Relaxed point defects in BC9O2F6 (P21/c)

Each is one defect in a periodic cell, named by the atoms that it adds and removes. Nearby atoms may have rearranged, and its site needn't be the most stable one. Unless it was free, the lattice is the bulk crystal's, which may come from another functional.

One interstitial Mg atom (B8C72F48MgO16), loosely relaxed in r2SCAN+rVV10:
145
Lattice="-5.5082 0 9.6876 -6.3616 0 -9.5873 0 -13.6601 0" pbc="T T T"
F -6.385 -4.799 -8.575
C -5.761 -8.019 -8.5
B -6.172 -12.149 -8.247
O -5.611 -13.284 -7.552
C -6.06 -7.7 -7.172
F -6.231 -2.495 -7.165
C -7.405 -2.017 -6.762
C -7.302 -8.158 -6.628
F -7.99 -5.139 -6.472
C -5.21 -6.854 -6.373
C -3.881 -1.14 -5.845
C -7.73 -2.235 -5.434
F -5.042 -0.749 -5.288
C -7.605 -7.915 -5.24
C -5.576 -6.547 -5.055
C -8.94 -1.768 -4.936
F -5.48 -10.787 -4.848
O -3.631 -5.241 -4.796
O -8.68 -8.447 -4.723
F -6.904 -2.914 -4.642
C -3.463 -11.948 -4.513
C -6.747 -7.113 -4.475
C -4.714 -5.748 -4.281
F -7.307 -12.924 -4.244
C -4.663 -11.454 -4.03
F -3.338 -2.096 -3.778
C -8.475 -12.554 -3.691
C -2.577 -12.635 -3.717
F -9.276 -2.007 -3.674
B -2.885 -8.512 -3.381
B -8.87 -8.487 -3.238
F -4.233 -8.454 -3.125
C -7.103 -6.819 -3.147
F -2.309 -9.683 -2.939
C -5.02 -5.497 -2.897
C -4.974 -11.661 -2.701
F -8.28 -9.632 -2.742
O -2.201 -7.36 -2.717
O -8.189 -7.311 -2.615
F -2.946 -4.395 -2.481
C -8.794 -12.856 -2.354
C -2.883 -12.891 -2.374
F -8.881 -4.345 -2.414
F -6.149 -11.189 -2.29
C -6.253 -5.975 -2.349
C -4.142 -4.797 -2.063
C -10.064 -4.792 -2.002
O -6.822 -0.466 -2.013
C -10.053 -12.382 -1.831
C -4.108 -12.36 -1.843
F -6.835 -2.79 -1.783
F -4.844 -1.662 -1.636
C -2.047 -0.058 -1.551
C -7.951 -13.653 -1.528
F -10.822 -1.709 -1.543
B -6.192 -1.64 -1.356
F -5.782 -8.874 -1.008
C -6.547 -5.667 -1.018
C -10.376 -4.558 -0.671
C -4.456 -4.519 -0.741
C -10.405 -12.643 -0.489
C -4.41 -12.563 -0.46
F -1.725 -6.126 -0.499
F -7.689 -6.052 -0.428
C -11.576 -5.025 -0.157
C -5.667 -4.949 -0.223
C -8.319 -0.274 -0.196
C -2.412 -0.308 -0.218
O -11.577 -12.21 0.005
F -2.385 -9.751 0.018
F -3.601 -3.852 0.025
O -5.49 -11.991 0.06
F -9.537 -3.883 0.105
O -0.502 -1.662 0.082
O -6.352 -1.54 0.126
F -8.086 -10.003 0.151
C -6.113 -8.614 0.247
C -9.53 -13.384 0.346
C -3.575 -13.361 0.334
C -0.293 -8.704 0.28
F -4.14 -7.446 0.484
F -10.094 -7.694 0.617
C -7.473 -1.061 0.614
C -1.576 -1.111 0.581
C -7.275 -9.121 0.806
C -1.519 -9.103 0.793
F -5.979 -4.699 1.043
C -5.276 -7.858 1.056
B -5.593 -11.929 1.509
C -3.934 -13.616 1.672
C -9.923 -0.059 1.672
F -7.04 -11.934 1.806
F -1.042 -11.796 1.764
Mg -8.858 -11.457 1.798
F -10.713 -10.998 1.809
F -5.103 -10.749 1.992
C -7.811 -1.308 1.976
C -1.894 -1.311 1.965
C -7.58 -8.858 2.114
C -1.827 -8.837 2.117
O -5.025 -13.072 2.187
C -5.582 -7.567 2.396
F -5.754 -2.432 2.45
F -8.717 -9.506 2.547
F -3.028 -9.237 2.53
C -9.074 -0.834 2.5
C -3.121 -0.785 2.496
O -3.644 -6.249 2.708
O -9.624 -6.377 2.782
C -6.957 -2.013 2.846
F -9.584 -4.049 2.936
F -3.575 -3.933 2.914
C -6.784 -8.099 2.958
F -7.62 -5.22 3.126
C -4.742 -6.739 3.221
B -8.964 -5.184 3.401
B -2.976 -5.089 3.363
F -2.648 -11.589 3.822
C -3.441 -1.061 3.835
F -8.643 -11.726 3.864
C -7.293 -2.287 4.152
C -7.113 -7.878 4.339
F -4.604 -0.68 4.384
C -5.108 -6.489 4.551
C -8.524 -1.846 4.644
F -5.047 -10.756 4.777
O -8.203 -8.421 4.822
O -3.173 -5.175 4.85
F -6.46 -2.958 4.949
C -2.98 -11.856 5.086
C -6.272 -7.082 5.119
F -6.946 -13.031 5.391
C -4.253 -5.702 5.35
C -4.213 -11.424 5.579
C -6.631 -6.832 6.46
F -3.855 -8.431 6.61
C -4.569 -5.488 6.736
C -4.554 -11.687 6.882
F -5.754 -11.258 7.281
C -5.792 -6.002 7.277
O -6.469 -0.572 7.623
F -6.412 -2.89 7.832
B -5.813 -1.733 8.288
C -6.088 -5.73 8.616
F -5.484 -8.97 8.705

One interstitial Mg atom (B8C72F48MgO16, charge +1, atomic moments summing to 0.6 μB), loosely relaxed in r2SCAN+rVV10:
145
Lattice="-5.5082 0 9.6876 -6.3616 0 -9.5873 0 -13.6601 0" pbc="T T T"
F -6.379 -4.801 -8.576
C -5.764 -8.026 -8.498
B -6.169 -12.152 -8.244
O -5.604 -13.289 -7.55
C -6.063 -7.704 -7.17
F -6.231 -2.503 -7.169
C -7.404 -2.03 -6.766
C -7.307 -8.16 -6.63
F -7.993 -5.136 -6.474
C -5.211 -6.857 -6.372
C -3.888 -1.163 -5.853
C -7.727 -2.252 -5.434
F -5.043 -0.765 -5.292
C -7.603 -7.914 -5.239
C -5.576 -6.546 -5.055
C -8.934 -1.783 -4.937
F -5.486 -10.771 -4.838
O -3.629 -5.245 -4.798
O -8.675 -8.445 -4.72
F -6.899 -2.927 -4.648
C -3.47 -11.933 -4.509
C -6.746 -7.111 -4.473
C -4.712 -5.749 -4.282
F -7.315 -12.907 -4.239
C -4.667 -11.438 -4.029
F -3.341 -2.1 -3.779
C -2.578 -12.623 -3.717
C -8.478 -12.533 -3.681
F -9.267 -2.008 -3.674
B -2.88 -8.515 -3.376
B -8.868 -8.481 -3.234
F -4.226 -8.452 -3.123
C -7.098 -6.814 -3.144
F -2.309 -9.687 -2.933
C -5.014 -5.496 -2.896
C -4.978 -11.652 -2.695
F -8.284 -9.628 -2.733
O -2.184 -7.365 -2.712
O -8.182 -7.306 -2.612
F -2.937 -4.397 -2.485
C -2.886 -12.88 -2.376
F -8.876 -4.344 -2.413
C -8.798 -12.84 -2.349
F -6.152 -11.186 -2.281
C -6.247 -5.969 -2.346
C -4.133 -4.797 -2.066
C -10.056 -4.791 -2.001
O -6.835 -0.464 -2.019
C -10.059 -12.374 -1.836
C -4.109 -12.354 -1.847
F -6.825 -2.787 -1.801
F -4.845 -1.637 -1.638
C -2.049 -0.059 -1.554
C -7.952 -13.65 -1.526
F -10.819 -1.687 -1.542
B -6.191 -1.642 -1.366
F -5.787 -8.881 -1.007
C -6.543 -5.659 -1.017
C -10.368 -4.556 -0.667
C -4.446 -4.513 -0.744
C -10.405 -12.644 -0.487
C -4.407 -12.565 -0.457
F -1.718 -6.129 -0.497
F -7.683 -6.045 -0.425
C -11.568 -5.024 -0.156
C -5.658 -4.941 -0.226
C -8.323 -0.275 -0.195
C -2.416 -0.312 -0.224
O -11.572 -12.215 0.005
F -2.394 -9.759 0.024
F -3.59 -3.844 0.018
O -5.478 -11.994 0.064
F -9.528 -3.88 0.104
O -0.515 -1.667 0.076
O -6.363 -1.546 0.119
F -8.096 -10.007 0.159
C -6.119 -8.618 0.245
C -3.574 -13.364 0.336
C -0.298 -8.712 0.285
C -9.53 -13.384 0.351
F -4.146 -7.45 0.482
F -10.099 -7.701 0.618
C -7.478 -1.067 0.608
C -1.582 -1.118 0.575
C -7.282 -9.118 0.804
C -1.525 -9.109 0.794
F -5.97 -4.691 1.04
C -5.28 -7.861 1.055
B -5.595 -11.928 1.516
C -3.933 -13.623 1.673
C -9.929 -0.072 1.668
F -7.043 -11.95 1.803
F -1.043 -11.826 1.76
Mg -8.854 -11.412 1.8
F -10.722 -11.005 1.824
F -5.114 -10.75 2.002
C -7.818 -1.324 1.976
C -1.895 -1.327 1.965
C -7.587 -8.846 2.113
C -1.834 -8.837 2.118
O -5.012 -13.072 2.188
C -5.586 -7.568 2.392
F -5.748 -2.432 2.443
F -8.728 -9.486 2.549
F -3.037 -9.231 2.532
C -9.08 -0.858 2.497
C -3.12 -0.805 2.495
O -3.655 -6.243 2.702
O -9.625 -6.383 2.783
C -6.953 -2.023 2.835
F -9.577 -4.054 2.933
F -3.574 -3.929 2.911
C -6.787 -8.092 2.953
F -7.616 -5.232 3.125
C -4.743 -6.735 3.22
B -8.961 -5.191 3.398
B -2.978 -5.084 3.357
F -2.653 -11.579 3.826
C -3.441 -1.077 3.831
F -8.653 -11.721 3.866
C -7.298 -2.294 4.144
C -7.107 -7.875 4.343
F -4.593 -0.683 4.384
C -5.107 -6.487 4.549
C -8.526 -1.863 4.642
F -5.052 -10.745 4.789
O -8.189 -8.426 4.824
O -3.182 -5.167 4.849
F -6.46 -2.958 4.936
C -2.984 -11.834 5.09
C -6.265 -7.083 5.122
F -6.952 -13.022 5.389
C -4.254 -5.699 5.351
C -4.214 -11.409 5.584
C -6.622 -6.834 6.464
F -3.853 -8.418 6.611
C -4.562 -5.487 6.742
C -4.563 -11.678 6.889
F -5.766 -11.261 7.287
C -5.785 -5.997 7.283
O -6.479 -0.574 7.617
F -6.394 -2.892 7.814
B -5.808 -1.737 8.278
C -6.085 -5.729 8.619
F -5.489 -8.981 8.71

One interstitial S atom (B8C72F48O16S, charge -2), loosely relaxed in r2SCAN+rVV10:
145
Lattice="-5.5082 0 9.6876 -6.3616 0 -9.5873 0 -13.6601 0" pbc="T T T"
C -5.715 -8.019 -8.508
F -6.711 -4.729 -8.423
B -6.035 -12.021 -8.116
F -7.364 -12.007 -7.759
F -5.37 -10.872 -7.724
O -5.369 -13.189 -7.488
F -6.101 -2.29 -7.335
C -6.02 -7.833 -7.156
C -7.299 -1.913 -6.901
C -7.228 -8.403 -6.645
C -5.226 -6.994 -6.304
F -4.722 -4.101 -6.267
F -7.606 -5.266 -5.947
C -7.596 -2.154 -5.573
F -4.831 -0.804 -5.325
C -7.542 -8.265 -5.247
C -8.832 -1.769 -5.069
C -5.565 -6.841 -4.953
F -5.521 -10.626 -4.829
O -8.595 -8.861 -4.764
F -6.727 -2.761 -4.776
C -3.493 -11.803 -4.596
O -3.729 -5.4 -4.633
F -7.447 -12.857 -4.351
C -6.716 -7.483 -4.423
C -4.68 -11.322 -4.064
C -4.772 -6.016 -4.14
F -3.12 -2.224 -3.907
C -8.611 -12.548 -3.755
C -2.629 -12.535 -3.805
F -9.138 -2.029 -3.802
B -2.761 -8.511 -3.417
B -8.917 -8.824 -3.301
F -2.105 -9.683 -3.063
F -4.113 -8.606 -3.134
C -7.157 -7.177 -3.129
C -5.153 -5.765 -2.782
C -4.982 -11.559 -2.737
F -8.397 -9.96 -2.71
O -8.278 -7.652 -2.659
O -2.179 -7.379 -2.672
C -2.913 -12.808 -2.462
C -8.861 -12.827 -2.406
F -6.152 -11.091 -2.31
C -6.41 -6.259 -2.317
F -3.184 -4.504 -2.268
F -9.004 -4.124 -2.066
O -6.83 -0.332 -2.142
F -6.819 -2.641 -1.969
C -4.12 -12.277 -1.901
C -4.411 -4.917 -1.95
F -4.831 -1.507 -1.889
C -10.1 -12.383 -1.842
C -2.073 -13.647 -1.663
C -10.175 -4.676 -1.721
C -7.957 -13.585 -1.607
B -6.158 -1.504 -1.538
C -6.904 -5.766 -1.111
F -5.424 -8.926 -0.864
C -0.695 -5.725 -0.936
C -4.952 -4.414 -0.781
F -8.071 -6.168 -0.587
C -10.365 -12.615 -0.454
C -4.425 -12.52 -0.52
F -1.862 -6.166 -0.432
C -6.25 -4.762 -0.425
C -10.593 -4.437 -0.429
C -2.411 -0.25 -0.326
C -8.284 -0.241 -0.277
F -2.247 -9.835 -0.105
O -0.479 -1.579 -0.07
O -5.51 -12.002 -0.002
F -7.866 -9.682 0.008
C -11.798 -4.964 0.018
F -4.256 -3.553 -0.044
O -6.264 -1.43 -0.047
O -11.458 -12.126 0.086
C -0.205 -8.709 0.232
C -9.469 -13.377 0.312
C -3.575 -13.329 0.253
C -5.803 -8.585 0.375
F -9.845 -3.69 0.393
F -6.925 -4.09 0.509
C -7.381 -0.998 0.488
C -1.553 -1.043 0.453
F -10.087 -7.568 0.631
C -1.407 -9.201 0.712
F -3.81 -7.446 0.667
C -7.079 -8.981 0.829
C -4.982 -7.856 1.169
B -5.689 -11.972 1.483
C -3.938 -13.638 1.574
C -9.785 -0.008 1.65
F -7.034 -11.989 1.758
C -1.843 -1.264 1.839
C -7.675 -1.287 1.862
F -5.059 -10.849 1.975
C -1.73 -9.037 2.048
O -5.045 -13.168 2.094
C -7.479 -8.69 2.108
F -5.601 -2.419 2.241
S -5.502 -5.442 2.317
F -2.927 -9.481 2.419
C -8.915 -0.834 2.429
C -3.087 -0.803 2.377
F -8.684 -9.155 2.47
C -5.431 -7.348 2.453
C -6.793 -2.003 2.682
O -9.746 -6.316 2.862
C -6.661 -7.966 3.002
F -3.153 -4.133 3.13
O -3.163 -6.516 3.18
F -8.068 -4.732 3.158
C -4.518 -6.556 3.364
B -9.298 -5.099 3.597
C -3.376 -1.109 3.712
F -2.914 -11.692 3.756
F -8.694 -11.564 3.821
B -2.621 -5.274 3.759
C -9.199 -1.174 3.759
C -7.102 -2.315 3.99
F -4.543 -0.77 4.286
C -6.989 -7.776 4.352
C -8.318 -1.909 4.526
F -6.257 -3.023 4.733
F -5.27 -10.848 4.822
O -8.113 -8.296 4.818
C -4.935 -6.464 4.781
C -3.182 -11.912 5.04
C -6.149 -7.026 5.232
O -2.969 -5.203 5.21
F -7.01 -12.96 5.289
C -4.389 -11.491 5.583
C -4.126 -5.722 5.625
F -3.92 -8.753 6.425
C -6.575 -6.825 6.56
C -4.653 -11.724 6.918
C -4.554 -5.462 6.971
F -5.832 -11.31 7.376
C -5.801 -6.005 7.433
O -6.5 -0.5 7.492
F -6.495 -2.82 7.707
F -4.509 -1.672 7.827
B -5.849 -1.677 8.133
F -5.372 -8.892 8.648

One interstitial S atom (B8C72F48O16S), loosely relaxed in r2SCAN+rVV10:
145
Lattice="-5.5082 0 9.6876 -6.3616 0 -9.5873 0 -13.6601 0" pbc="T T T"
C -6.515 -8.621 -9.283
F -6.661 -4.838 -8.684
C -5.663 -7.904 -8.457
B -6.085 -11.997 -8.079
F -5.502 -10.836 -7.624
O -5.384 -13.162 -7.46
F -6.149 -2.502 -7.281
C -5.999 -7.621 -7.131
C -7.326 -2.05 -6.849
C -7.243 -8.115 -6.624
F -8.054 -5.22 -6.456
C -5.176 -6.796 -6.285
C -7.626 -2.322 -5.524
F -4.869 -0.78 -5.294
C -7.592 -7.888 -5.244
C -5.562 -6.54 -4.96
C -8.818 -1.857 -4.991
F -5.607 -10.784 -4.764
O -8.69 -8.408 -4.774
F -6.786 -3.026 -4.774
O -3.566 -5.34 -4.588
C -3.525 -11.854 -4.514
C -6.749 -7.114 -4.43
F -7.44 -12.889 -4.311
C -4.7 -5.8 -4.134
C -4.735 -11.425 -3.993
F -3.119 -2.087 -3.825
C -8.572 -12.505 -3.704
C -2.616 -12.528 -3.712
F -9.122 -2.102 -3.722
B -2.966 -8.616 -3.482
B -8.888 -8.517 -3.293
F -4.32 -8.614 -3.249
C -7.129 -6.865 -3.101
F -2.339 -9.742 -2.989
F -8.283 -9.679 -2.867
O -2.347 -7.433 -2.834
C -5.053 -5.552 -2.765
C -5.015 -11.657 -2.655
O -8.226 -7.368 -2.606
C -8.838 -12.795 -2.365
C -2.89 -12.801 -2.371
F -9.034 -4.466 -2.437
C -6.297 -6.042 -2.258
F -3.049 -4.324 -2.317
F -6.209 -11.245 -2.232
O -6.883 -0.441 -2.12
C -10.231 -4.886 -2.02
F -6.659 -2.755 -1.966
C -4.225 -4.804 -1.923
C -10.058 -12.308 -1.797
C -4.114 -12.317 -1.814
F -4.797 -1.464 -1.761
F -10.79 -1.57 -1.656
C -7.96 -13.613 -1.569
C -2.032 -13.635 -1.569
B -6.139 -1.573 -1.489
C -0.795 -5.809 -1.176
F -5.774 -8.921 -1.072
C -6.628 -5.747 -0.934
C -10.581 -4.62 -0.694
F -1.943 -6.224 -0.62
C -4.583 -4.526 -0.614
C -10.34 -12.55 -0.406
C -4.4 -12.54 -0.42
F -7.77 -6.167 -0.374
F -8.315 -3.461 -0.222
C -2.376 -0.258 -0.237
C -8.282 -0.22 -0.229
F -8.142 -9.886 -0.103
C -5.784 -5.006 -0.119
F -2.19 -9.754 -0.017
O -0.449 -1.598 0.003
O -6.318 -1.506 0.003
O -11.426 -12.054 0.118
O -5.472 -12.012 0.101
C -6.122 -8.709 0.193
F -3.78 -3.8 0.158
C -3.534 -13.334 0.35
C -9.455 -13.326 0.362
F -4.127 -7.572 0.46
S -9.688 -3.797 0.524
C -1.522 -1.07 0.524
C -7.397 -0.999 0.532
C -7.326 -9.189 0.681
F -10.019 -7.501 0.679
C -1.373 -9.074 0.781
C -5.275 -7.984 1.017
F -6.133 -4.768 1.141
B -5.639 -11.953 1.591
C -9.8 -13.628 1.688
C -3.882 -13.624 1.678
F -1.064 -12.061 1.795
F -6.984 -11.996 1.869
C -7.693 -1.26 1.921
C -1.824 -1.322 1.912
F -5.034 -10.802 2.043
C -7.675 -8.943 2
C -1.726 -8.815 2.096
O -4.962 -13.126 2.217
C -5.611 -7.702 2.344
F -5.624 -2.382 2.315
F -8.856 -9.411 2.391
F -2.924 -9.255 2.472
C -8.93 -0.802 2.479
C -3.039 -0.82 2.474
O -3.706 -6.331 2.678
C -6.811 -1.963 2.747
C -6.841 -8.223 2.858
O -9.589 -6.281 2.91
F -3.628 -4.012 2.913
C -4.791 -6.859 3.178
F -7.622 -5.08 3.295
F -9.637 -3.975 3.337
B -3.047 -5.178 3.36
B -8.948 -5.145 3.632
F -2.81 -11.551 3.823
C -9.22 -1.12 3.808
C -3.33 -1.125 3.806
F -8.738 -11.621 3.901
C -7.11 -2.237 4.074
C -7.179 -8.008 4.241
F -4.463 -0.726 4.401
C -5.183 -6.608 4.502
C -8.321 -1.816 4.6
O -8.259 -8.558 4.724
O -3.269 -5.272 4.837
F -6.251 -2.911 4.831
F -5.159 -10.671 4.886
C -6.354 -7.209 5.042
C -3.103 -11.795 5.095
C -4.358 -5.808 5.311
F -6.976 -12.891 5.387
C -4.299 -11.351 5.637
C -6.755 -6.933 6.359
F -3.875 -8.489 6.543
C -4.708 -5.584 6.694
C -4.586 -11.61 6.969
C -5.952 -6.089 7.186
F -5.764 -11.178 7.411
O -6.463 -0.472 7.578
F -6.354 -2.797 7.728
B -5.773 -1.641 8.202
F -5.306 -8.866 8.736
C -5.458 -5.094 9.319

One interstitial S atom (B8C72F48O16S, charge +2), loosely relaxed in r2SCAN+rVV10:
145
Lattice="-5.5082 0 9.6876 -6.3616 0 -9.5873 0 -13.6601 0" pbc="T T T"
F -6.339 -4.881 -8.611
C -5.81 -7.907 -8.538
B -5.829 -11.909 -7.876
F -7.013 -12.629 -7.803
F -5.951 -10.625 -7.431
C -6.133 -7.623 -7.209
F -6.497 -2.799 -7.248
C -7.604 -2.194 -6.831
C -7.365 -8.13 -6.693
F -8.015 -5.249 -6.537
C -5.309 -6.777 -6.385
C -7.857 -2.304 -5.468
C -7.683 -7.921 -5.308
F -4.594 -0.706 -5.214
C -5.687 -6.531 -5.044
F -5.337 -10.511 -4.807
O -8.758 -8.453 -4.812
O -3.783 -5.177 -4.728
F -7.017 -2.972 -4.691
C -3.302 -11.652 -4.485
C -6.839 -7.127 -4.493
F -7.289 -12.896 -4.268
C -4.846 -5.729 -4.237
C -4.542 -11.231 -4.033
F -2.981 -2.248 -3.793
C -2.509 -12.456 -3.673
F -9.297 -1.895 -3.656
C -8.414 -12.523 -3.649
B -2.917 -8.459 -3.381
B -8.957 -8.539 -3.322
C -7.224 -6.856 -3.159
F -4.259 -8.432 -3.111
F -8.312 -9.667 -2.87
F -2.28 -9.59 -2.921
O -2.257 -7.276 -2.759
C -5.164 -5.53 -2.848
C -4.933 -11.535 -2.729
O -8.318 -7.355 -2.669
F -8.894 -4.355 -2.482
C -2.902 -12.807 -2.381
F -6.132 -11.107 -2.361
F -3.114 -4.427 -2.373
C -8.665 -12.805 -2.308
C -6.396 -6.027 -2.33
C -10.07 -4.811 -2.063
O -6.689 -0.439 -2.066
C -4.302 -4.853 -1.982
C -4.12 -12.271 -1.865
F -6.774 -2.755 -1.791
F -4.733 -1.697 -1.806
C -9.879 -12.298 -1.739
C -2.17 -0.098 -1.6
C -7.776 -13.634 -1.514
B -6.05 -1.641 -1.445
F -5.923 -8.855 -1.048
C -6.724 -5.754 -0.998
C -10.356 -4.613 -0.718
C -4.638 -4.604 -0.654
C -4.455 -12.493 -0.484
F -1.751 -6.077 -0.549
F -7.871 -6.159 -0.447
C -10.137 -12.488 -0.335
C -2.561 -0.375 -0.263
C -11.562 -5.057 -0.204
C -5.858 -5.044 -0.172
C -8.096 -0.288 -0.194
F -2.342 -9.775 -0.064
O -0.898 -2.02 -0.08
O -5.491 -11.906 0.023
F -8.307 -9.717 -0.039
F -9.476 -4.004 0.064
F -3.799 -3.938 0.128
O -6.113 -1.504 0.065
C -6.239 -8.627 0.218
C -0.313 -8.613 0.219
C -3.646 -13.35 0.311
O -11.026 -11.811 0.268
C -9.346 -13.498 0.384
F -4.199 -7.566 0.46
C -1.83 -1.32 0.49
F -10.162 -7.523 0.6
C -7.195 -1.021 0.6
C -7.45 -9.059 0.732
C -1.523 -9.072 0.71
S -10.49 -1.19 0.912
C -5.348 -7.934 1.032
F -6.208 -4.809 1.085
B -5.73 -11.854 1.515
C -4.022 -13.599 1.656
F -7.086 -11.91 1.715
C -9.566 -13.544 1.873
C -2.085 -1.476 1.901
F -5.151 -10.716 2.008
C -1.856 -8.83 2.037
C -7.45 -1.241 2.011
C -7.767 -8.81 2.064
O -5.069 -13.033 2.168
F -5.5 -2.554 2.315
F -3.031 -9.298 2.441
C -5.646 -7.645 2.367
O -10.208 -12.55 2.481
F -8.955 -9.238 2.474
C -3.227 -0.825 2.463
C -8.602 -0.685 2.635
O -3.697 -6.342 2.663
O -9.749 -6.241 2.8
C -6.64 -2.068 2.787
C -6.881 -8.124 2.904
F -3.576 -4.026 2.863
F -9.578 -3.914 3.013
C -4.787 -6.825 3.178
F -7.699 -5.209 3.268
B -2.996 -5.185 3.309
B -9.051 -5.097 3.476
C -3.507 -1.033 3.82
F -2.695 -11.607 3.873
C -8.93 -1.063 3.93
F -8.351 -11.296 4.018
C -6.952 -2.395 4.104
C -7.178 -7.892 4.293
F -4.611 -0.55 4.4
C -5.145 -6.542 4.517
C -2.649 -1.751 4.644
C -8.119 -1.909 4.673
O -8.253 -8.398 4.811
O -3.19 -5.254 4.8
F -6.129 -3.182 4.792
F -5.057 -10.77 4.925
C -6.308 -7.102 5.081
C -2.973 -11.834 5.15
C -4.279 -5.747 5.304
F -6.856 -12.85 5.489
C -4.176 -11.402 5.687
C -6.672 -6.801 6.414
F -3.939 -8.533 6.515
C -4.589 -5.497 6.685
C -4.439 -11.631 7.032
C -5.82 -5.98 7.224
F -5.621 -11.239 7.493
F -6.567 -3.05 7.54
O -6.666 -0.7 7.551
F -4.694 -1.834 7.959
B -6.057 -1.93 8.121
F -5.479 -8.843 8.647
C -6.112 -5.712 8.564

One interstitial S atom (B8C72F48O16S, charge -1, atomic moments summing to 0.6 μB), loosely relaxed in r2SCAN+rVV10:
145
Lattice="-5.5082 0 9.6876 -6.3616 0 -9.5873 0 -13.6601 0" pbc="T T T"
C -5.717 -8.019 -8.506
F -6.71 -4.721 -8.42
B -6.035 -12.02 -8.108
F -7.362 -12.028 -7.759
F -5.373 -10.877 -7.713
O -5.354 -13.192 -7.486
F -6.098 -2.293 -7.342
C -6.024 -7.832 -7.155
C -7.296 -1.923 -6.908
C -7.23 -8.404 -6.645
C -5.231 -6.987 -6.304
F -4.701 -4.086 -6.267
F -7.607 -5.249 -5.947
C -7.594 -2.172 -5.577
F -4.822 -0.814 -5.329
C -7.545 -8.266 -5.244
C -8.827 -1.788 -5.072
C -5.572 -6.836 -4.953
F -5.527 -10.616 -4.821
O -8.59 -8.871 -4.76
F -6.722 -2.773 -4.785
C -3.499 -11.788 -4.595
O -3.734 -5.399 -4.63
F -7.457 -12.851 -4.354
C -6.721 -7.481 -4.421
C -4.683 -11.309 -4.062
C -4.778 -6.013 -4.139
F -3.116 -2.233 -3.914
C -8.614 -12.536 -3.754
C -2.632 -12.523 -3.801
F -9.133 -2.039 -3.806
B -2.758 -8.513 -3.412
B -8.918 -8.829 -3.297
F -2.106 -9.687 -3.065
F -4.11 -8.603 -3.135
C -7.162 -7.177 -3.127
C -5.158 -5.763 -2.779
C -4.985 -11.551 -2.73
F -8.404 -9.967 -2.703
O -8.277 -7.659 -2.654
O -2.17 -7.382 -2.667
C -2.915 -12.794 -2.463
C -8.866 -12.816 -2.41
F -6.155 -11.089 -2.303
C -6.414 -6.256 -2.315
F -3.19 -4.5 -2.265
O -6.844 -0.331 -2.151
F -9.005 -4.117 -2.064
F -6.808 -2.636 -1.981
C -4.12 -12.269 -1.901
C -4.415 -4.916 -1.948
F -4.829 -1.481 -1.892
C -10.102 -12.377 -1.846
C -2.072 -13.643 -1.662
C -10.176 -4.67 -1.722
C -7.96 -13.585 -1.61
B -6.154 -1.503 -1.551
C -6.913 -5.763 -1.111
F -5.426 -8.93 -0.866
C -0.697 -5.716 -0.934
C -4.957 -4.412 -0.779
F -8.079 -6.164 -0.59
C -10.364 -12.614 -0.451
C -4.422 -12.517 -0.514
F -1.861 -6.16 -0.431
C -6.255 -4.759 -0.425
C -10.594 -4.43 -0.428
C -8.288 -0.246 -0.284
C -2.411 -0.249 -0.328
F -2.248 -9.843 -0.101
O -0.484 -1.58 -0.076
O -6.272 -1.429 -0.053
O -5.502 -12.002 0.003
F -7.867 -9.687 0.022
C -11.799 -4.956 0.021
F -4.265 -3.545 -0.045
O -11.446 -12.122 0.088
C -0.207 -8.711 0.234
C -9.468 -13.381 0.31
C -3.571 -13.328 0.255
C -5.805 -8.589 0.372
F -9.847 -3.681 0.391
C -1.551 -1.046 0.446
F -6.928 -4.087 0.511
C -7.383 -1.001 0.479
F -10.091 -7.566 0.632
C -1.408 -9.205 0.714
F -3.808 -7.459 0.667
C -7.075 -8.982 0.829
C -4.977 -7.862 1.17
B -5.691 -11.974 1.492
C -3.935 -13.642 1.574
C -9.784 -0.014 1.646
F -7.036 -12.011 1.758
C -1.841 -1.273 1.838
C -7.674 -1.297 1.86
F -5.073 -10.852 1.986
O -5.033 -13.17 2.099
C -1.732 -9.041 2.051
C -7.474 -8.684 2.118
F -5.599 -2.421 2.233
S -5.496 -5.452 2.311
F -2.928 -9.485 2.423
C -8.912 -0.851 2.425
C -3.083 -0.819 2.375
F -8.676 -9.154 2.475
C -5.421 -7.361 2.456
C -6.791 -2.012 2.672
O -9.753 -6.309 2.862
C -6.659 -7.961 3
F -3.16 -4.132 3.129
O -3.158 -6.514 3.181
F -8.056 -4.745 3.168
C -4.512 -6.56 3.364
B -9.293 -5.098 3.599
C -3.373 -1.126 3.707
F -2.923 -11.691 3.755
F -8.7 -11.555 3.823
B -2.619 -5.27 3.76
C -9.198 -1.19 3.75
C -7.101 -2.331 3.986
F -4.534 -0.781 4.285
C -6.985 -7.767 4.363
C -8.313 -1.927 4.521
F -6.251 -3.033 4.723
F -5.277 -10.841 4.826
O -8.102 -8.299 4.82
C -4.928 -6.461 4.781
C -3.19 -11.9 5.038
C -6.142 -7.025 5.235
O -2.97 -5.195 5.212
F -7.021 -12.955 5.287
C -4.392 -11.478 5.581
C -4.125 -5.715 5.624
F -3.922 -8.762 6.424
C -6.573 -6.826 6.566
C -4.656 -11.716 6.922
C -4.556 -5.455 6.973
F -5.833 -11.308 7.379
C -5.802 -5.998 7.437
O -6.511 -0.497 7.486
F -6.483 -2.814 7.692
F -4.506 -1.647 7.824
B -5.845 -1.675 8.122
F -5.377 -8.892 8.649
